Relaxed structures: In0.5Ga0.5As0.9375Sb0.0625/Al0.5Ga0.5As0.375Sb0.625 on InP(001)

Each layer is strained to the substrate's lattice, and an alloy is one quasirandom cell.

A superlattice of the two layers (Al14As30Ga20In14Sb18), relaxed in r2SCAN:
96
Lattice="8.3226 0 0 0 8.3226 0 0 0 35.7836" pbc="T T T"
In 0.022 4.218 0.848
Ga 4.141 4.199 0.784
In 0.004 8.264 0.799
In 4.173 8.3 0.793
As 6.121 4.187 2.214
As 2.203 4.26 2.292
As 6.25 8.313 2.343
As 2.089 8.21 2.372
In 2.103 2.099 3.784
In 6.215 2.131 3.805
Ga 2.131 6.208 3.793
In 6.2 6.206 3.85
As 0.121 6.135 5.21
As 0.004 2.187 5.325
As 4.043 6.245 5.333
As 4.152 2.076 5.383
Ga 0.046 4.199 6.705
Ga 4.124 4.163 6.681
In 0.036 8.286 6.719
Ga 4.117 8.32 6.697
As 6.225 4.242 7.985
As 2.105 4.148 8.098
As 6.113 8.238 8.093
As 2.204 0.024 8.206
Ga 6.101 6.203 9.438
Ga 2.127 2.123 9.542
In 6.211 2.114 9.542
Ga 2.2 6.211 9.453
Sb 8.312 6.255 10.811
As 0.119 2.074 10.93
As 4.15 6.135 10.933
As 4.052 2.189 11.049
In 4.115 8.289 12.448
In 0.072 0.046 12.549
In 0.043 4.121 12.514
Ga 4.114 4.196 12.458
As 6.128 4.146 13.853
As 6.226 0.026 13.961
As 2.19 4.263 14.005
As 2.123 8.224 14.145
In 6.231 6.213 15.43
In 2.127 2.13 15.527
In 6.193 2.12 15.481
Ga 2.111 6.193 15.528
As 0.07 6.196 16.934
As 8.303 2.122 17.024
As 4.108 6.213 16.973
As 4.181 2.113 17.116
Al 4.17 8.289 18.306
Al 8.318 8.3 18.25
Ga 4.209 4.202 18.428
Al 8.261 4.182 18.379
As 6.249 4.189 19.814
Sb 2.07 8.312 19.842
Sb 2.074 4.185 19.934
Sb 6.256 8.291 19.876
Al 6.23 2.216 21.285
Al 6.25 6.1 21.348
Al 2.1 2.046 21.435
Ga 2.079 6.291 21.464
Sb 8.285 2.092 22.911
Sb 4.202 2.096 22.975
Sb 4.185 6.225 22.98
Sb 8.302 6.223 22.981
Al 8.19 0.028 24.511
Ga 0.096 4.127 24.512
Ga 4.284 8.32 24.537
Ga 4.055 4.162 24.564
Sb 2.071 0.007 25.966
As 6.258 0.026 26.006
As 2.049 4.132 25.991
Sb 6.26 4.148 25.972
Ga 1.982 6.134 27.411
Ga 6.328 6.324 27.391
Al 6.248 1.998 27.48
Ga 2.072 2.162 27.473
As 4.17 2.109 28.825
As 8.312 2.084 28.849
Sb 4.169 6.225 28.85
As 8.3 6.228 28.854
Al 0.017 0 30.19
Al 4.132 0.125 30.245
Al 8.213 4.148 30.229
Ga 4.267 4.062 30.32
Sb 2.067 4.133 31.733
Sb 2.07 0.019 31.821
Sb 6.242 0.026 31.776
As 6.267 4.113 31.75
Al 6.218 6.111 33.181
Al 6.249 2.192 33.294
Ga 2.114 6.204 33.303
Al 2.071 2.11 33.382
Sb 8.299 6.213 34.753
Sb 8.305 2.104 34.901
Sb 4.173 2.181 34.923
Sb 4.193 6.154 34.853
